Relaxed surfaces of Gd5Ru2O12 (C2/m)

Miller indices refer to the conventional cell with roughly a = 12.4 Å, b = 5.8 Å, c = 7.4 Å, beta = 107.5°. A slab's termination, or an adsorbate's site, needn't be the most stable one. Unless it was free, the lattice is the bulk crystal's, which may come from another functional.

A (100) slab with H added as an adsorbate (20 Gd, 1 H, 48 O and 8 Ru atoms, net moment 1 μB), relaxed in RPBE with the first 38 atoms held:
77
Lattice="7.5438 0 0 -0.0322 11.8728 0 0 0 26.1334" pbc="T T F"
O 3.779 1.598 6.844
Gd 1.721 2.978 6.772
Gd 5.813 2.959 6.78
O 3.757 4.339 6.844
O 3.763 7.535 6.844
Gd 1.705 8.914 6.772
Gd 5.797 8.895 6.78
O 3.741 10.276 6.844
O 0.004 1.589 7.007
O -0.009 4.347 7.008
O -0.013 7.526 7.007
O -0.026 10.284 7.008
Gd 0.004 0 8.749
Gd -0.012 5.937 8.749
O 5.206 0.003 8.762
Ru 3.776 1.385 8.761
O 2.398 2.961 8.848
Ru 3.761 4.553 8.761
O 2.328 5.934 8.759
O 5.19 5.94 8.762
Ru 3.76 7.321 8.761
O 2.382 8.897 8.848
Ru 3.745 10.489 8.761
O 2.312 11.87 8.759
O 5.13 2.976 8.853
O 5.114 8.913 8.853
O 7.529 1.488 10.646
O 7.522 4.452 10.646
O 7.513 7.425 10.646
O 7.506 10.389 10.646
O 3.769 1.518 10.737
O 3.764 4.418 10.737
O 3.753 7.455 10.737
O 3.748 10.354 10.737
Gd 1.764 2.972 11.148
Gd 1.748 8.908 11.148
Gd 5.724 2.968 11.207
Gd 5.708 8.904 11.207
Gd 7.456 0.002 12.425
Gd 7.449 5.935 12.433
Gd 3.852 5.933 12.487
Gd 3.842 11.871 12.489
O 1.867 1.43 12.859
O 1.844 4.503 12.884
O 1.859 7.402 12.911
O 1.851 10.415 12.909
O 5.652 1.479 12.985
O 5.649 4.456 12.988
O 5.636 7.421 12.997
O 5.622 10.383 12.995
O 3.214 0.041 14.802
Ru 1.845 1.599 14.813
O 3.304 2.994 14.844
O 0.506 5.933 14.792
O 3.227 5.946 14.792
O 0.466 11.861 14.77
O 0.436 2.943 14.882
Gd 5.624 2.974 14.875
Ru 1.884 4.346 14.865
Ru 1.852 7.525 14.891
O 0.425 8.911 14.905
O 3.278 8.929 14.916
Gd 5.621 8.88 14.884
Ru 1.84 10.305 14.881
O 5.625 1.385 16.625
O 5.639 4.538 16.631
O 5.625 7.297 16.627
O 5.628 10.499 16.646
Gd 7.361 0.018 16.837
O 1.872 4.498 16.84
O 1.852 7.29 16.807
O 1.841 10.603 16.808
Gd 3.904 5.904 16.869
Gd 7.369 5.923 16.86
Gd 3.908 11.847 16.871
O 1.904 1.545 17.022
H 1.938 2.517 17.192

A (100) slab with CH3 added as an adsorbate (1 C, 20 Gd, 3 H, 48 O and 8 Ru atoms, net moment 1 μB), relaxed in RPBE with the first 38 atoms held:
80
Lattice="7.5438 0 0 -0.0322 11.8728 0 0 0 26.1334" pbc="T T F"
O 3.779 1.598 6.844
Gd 1.721 2.978 6.772
Gd 5.813 2.959 6.78
O 3.757 4.339 6.844
O 3.763 7.535 6.844
Gd 1.705 8.914 6.772
Gd 5.797 8.895 6.78
O 3.741 10.276 6.844
O 0.004 1.589 7.007
O -0.009 4.347 7.008
O -0.013 7.526 7.007
O -0.026 10.284 7.008
Gd 0.004 0 8.749
Gd -0.012 5.937 8.749
O 5.206 0.003 8.762
Ru 3.776 1.385 8.761
O 2.398 2.961 8.848
Ru 3.761 4.553 8.761
O 2.328 5.934 8.759
O 5.19 5.94 8.762
Ru 3.76 7.321 8.761
O 2.382 8.897 8.848
Ru 3.745 10.489 8.761
O 2.312 11.87 8.759
O 5.13 2.976 8.853
O 5.114 8.913 8.853
O 7.529 1.488 10.646
O 7.522 4.452 10.646
O 7.513 7.425 10.646
O 7.506 10.389 10.646
O 3.769 1.518 10.737
O 3.764 4.418 10.737
O 3.753 7.455 10.737
O 3.748 10.354 10.737
Gd 1.764 2.972 11.148
Gd 1.748 8.908 11.148
Gd 5.724 2.968 11.207
Gd 5.708 8.904 11.207
Gd 7.455 0.003 12.43
Gd 7.452 5.931 12.426
Gd 3.874 0 12.495
Gd 3.85 5.926 12.481
O 1.862 1.469 12.926
O 1.844 4.491 12.889
O 1.863 7.391 12.882
O 1.852 10.451 12.877
O 5.653 1.481 12.995
O 5.65 4.442 12.997
O 5.636 7.413 12.982
O 5.622 10.391 12.988
O 0.509 0 14.781
O 3.213 0.045 14.817
O 0.494 5.959 14.772
O 3.233 5.968 14.776
O 0.419 8.917 14.838
Gd 5.623 8.853 14.849
Ru 1.855 1.621 14.872
O 3.302 3.019 14.914
Gd 5.625 2.955 14.897
Ru 1.88 4.378 14.881
Ru 1.852 7.539 14.862
O 3.286 8.933 14.857
Ru 1.841 10.304 14.852
O 0.445 2.962 14.957
O 5.616 1.311 16.635
O 5.636 4.55 16.64
O 5.618 7.316 16.608
O 5.639 10.415 16.646
O 1.858 4.64 16.814
Gd 7.364 5.955 16.842
O 1.849 7.349 16.775
O 1.838 10.489 16.772
Gd 7.323 11.81 16.835
Gd 3.903 5.934 16.855
Gd 3.918 11.734 16.868
O 1.892 1.312 17.202
H 3.05 2.754 18.208
C 2.124 2.165 18.318
H 1.304 2.885 18.472
H 2.214 1.549 19.242

A (100) slab with CH3 added as an adsorbate (1 C, 20 Gd, 3 H, 48 O and 8 Ru atoms, net moment 1 μB), relaxed in RPBE with the first 38 atoms held:
80
Lattice="7.5438 0 0 -0.0322 11.8728 0 0 0 26.1334" pbc="T T F"
O 3.779 1.598 6.844
Gd 1.721 2.978 6.772
Gd 5.813 2.959 6.78
O 3.757 4.339 6.844
O 3.763 7.535 6.844
Gd 1.705 8.914 6.772
Gd 5.797 8.895 6.78
O 3.741 10.276 6.844
O 0.004 1.589 7.007
O -0.009 4.347 7.008
O -0.013 7.526 7.007
O -0.026 10.284 7.008
Gd 0.004 0 8.749
Gd -0.012 5.937 8.749
O 5.206 0.003 8.762
Ru 3.776 1.385 8.761
O 2.398 2.961 8.848
Ru 3.761 4.553 8.761
O 2.328 5.934 8.759
O 5.19 5.94 8.762
Ru 3.76 7.321 8.761
O 2.382 8.897 8.848
Ru 3.745 10.489 8.761
O 2.312 11.87 8.759
O 5.13 2.976 8.853
O 5.114 8.913 8.853
O 7.529 1.488 10.646
O 7.522 4.452 10.646
O 7.513 7.425 10.646
O 7.506 10.389 10.646
O 3.769 1.518 10.737
O 3.764 4.418 10.737
O 3.753 7.455 10.737
O 3.748 10.354 10.737
Gd 1.764 2.972 11.148
Gd 1.748 8.908 11.148
Gd 5.724 2.968 11.207
Gd 5.708 8.904 11.207
Gd 7.466 11.845 12.417
Gd 3.831 5.949 12.519
Gd 7.461 5.952 12.457
Gd 3.788 11.837 12.471
O 1.867 1.489 12.904
O 1.858 4.505 12.937
O 1.856 7.378 12.902
O 1.847 10.46 12.868
O 5.654 1.464 12.986
O 5.646 4.41 13.02
O 5.639 7.418 12.975
O 5.627 10.405 12.967
Gd 5.634 2.784 14.692
O 0.5 0.049 14.784
O 3.249 0.066 14.789
Gd 5.625 8.929 14.847
Ru 1.863 1.635 14.893
O 0.411 3.026 14.929
O 3.317 3.029 14.928
Ru 1.862 4.402 14.933
O 0.499 5.955 14.864
O 3.234 5.957 14.86
Ru 1.856 7.562 14.899
O 3.273 8.949 14.907
O 0.429 8.952 14.9
Ru 1.844 10.328 14.899
O 5.624 7.223 16.386
O 5.641 1.449 16.611
O 5.615 10.518 16.638
O 1.858 1.428 16.799
O 1.853 10.59 16.839
Gd 3.908 0.014 16.869
Gd 7.387 0.027 16.863
O 1.865 4.656 16.859
Gd 3.747 6.193 17.009
Gd 7.496 6.198 17.004
O 1.844 7.406 17.001
O 5.622 5.089 18.115
H 5.666 3.081 18.706
C 5.625 4.097 19.135
H 4.716 4.157 19.768
H 6.49 4.214 19.818

A (100) slab (20 Gd, 48 O and 8 Ru atoms), relaxed in RPBE with the first 38 atoms held:
76
Lattice="7.5438 0 0 -0.0322 11.8728 0 0 0 26.1334" pbc="T T F"
O 3.779 1.598 6.844
Gd 1.721 2.978 6.772
Gd 5.813 2.959 6.78
O 3.757 4.339 6.844
O 3.763 7.535 6.844
Gd 1.705 8.914 6.772
Gd 5.797 8.895 6.78
O 3.741 10.276 6.844
O 0.004 1.589 7.007
O -0.009 4.347 7.008
O -0.013 7.526 7.007
O -0.026 10.284 7.008
Gd 0.004 0 8.749
Gd -0.012 5.937 8.749
O 5.206 0.003 8.762
Ru 3.776 1.385 8.761
O 2.398 2.961 8.848
Ru 3.761 4.553 8.761
O 2.328 5.934 8.759
O 5.19 5.94 8.762
Ru 3.76 7.321 8.761
O 2.382 8.897 8.848
Ru 3.745 10.489 8.761
O 2.312 11.87 8.759
O 5.13 2.976 8.853
O 5.114 8.913 8.853
O 7.529 1.488 10.646
O 7.522 4.452 10.646
O 7.513 7.425 10.646
O 7.506 10.389 10.646
O 3.769 1.518 10.737
O 3.764 4.418 10.737
O 3.753 7.455 10.737
O 3.748 10.354 10.737
Gd 1.764 2.972 11.148
Gd 1.748 8.908 11.148
Gd 5.724 2.968 11.207
Gd 5.708 8.904 11.207
Gd 7.461 0.003 12.427
Gd 7.445 5.94 12.427
Gd 3.858 5.936 12.485
Gd 3.842 11.871 12.485
O 1.871 1.453 12.897
O 1.859 4.488 12.897
O 1.855 7.387 12.895
O 1.844 10.427 12.894
O 5.655 1.486 12.99
O 5.645 4.455 12.989
O 5.638 7.42 12.988
O 5.629 10.394 12.986
O 3.242 0.011 14.785
O 0.495 5.93 14.781
O 3.226 5.947 14.785
O 0.478 11.867 14.781
Ru 1.864 1.586 14.873
O 0.436 2.968 14.876
O 3.296 2.973 14.877
Gd 5.637 2.97 14.879
Ru 1.864 4.355 14.874
Ru 1.848 7.523 14.872
O 0.419 8.904 14.87
O 3.28 8.91 14.872
Gd 5.62 8.906 14.883
Ru 1.847 10.291 14.873
O 5.638 1.381 16.625
O 5.634 4.559 16.627
O 5.621 7.317 16.625
O 5.618 10.496 16.625
O 1.862 1.37 16.79
O 1.869 4.57 16.79
O 1.845 7.311 16.788
O 1.851 10.503 16.787
Gd 7.371 0.013 16.854
Gd 3.905 5.927 16.862
Gd 7.355 5.947 16.854
Gd 3.889 11.867 16.862
